Relaxed crystal structures

LiCeIrSi2 (P4/nmm), relaxed in r2SCAN:
{"group": "P4/nmm", "origin": 2, "cell": {"a": 4.117, "c": 10.498}, "sites": [["Ce", "2c", 0.25, 0.25, 0.7572], ["Ir", "2a", 0.75, 0.25, 0], ["Li", "2b", 0.75, 0.25, 0.5], ["Si", "2c", 0.25, 0.25, 0.1203], ["Si", "2c", 0.25, 0.25, 0.3464]]}

LiCeBi2 (P4/nmm), relaxed in r2SCAN:
{"group": "P4/nmm", "origin": 2, "cell": {"a": 4.493, "c": 11.136}, "sites": [["Ce", "2c", 0.25, 0.25, 0.2397], ["Bi", "2a", 0.75, 0.25, 0], ["Li", "2b", 0.75, 0.25, 0.5], ["Bi", "2c", 0.25, 0.25, 0.6622]]}
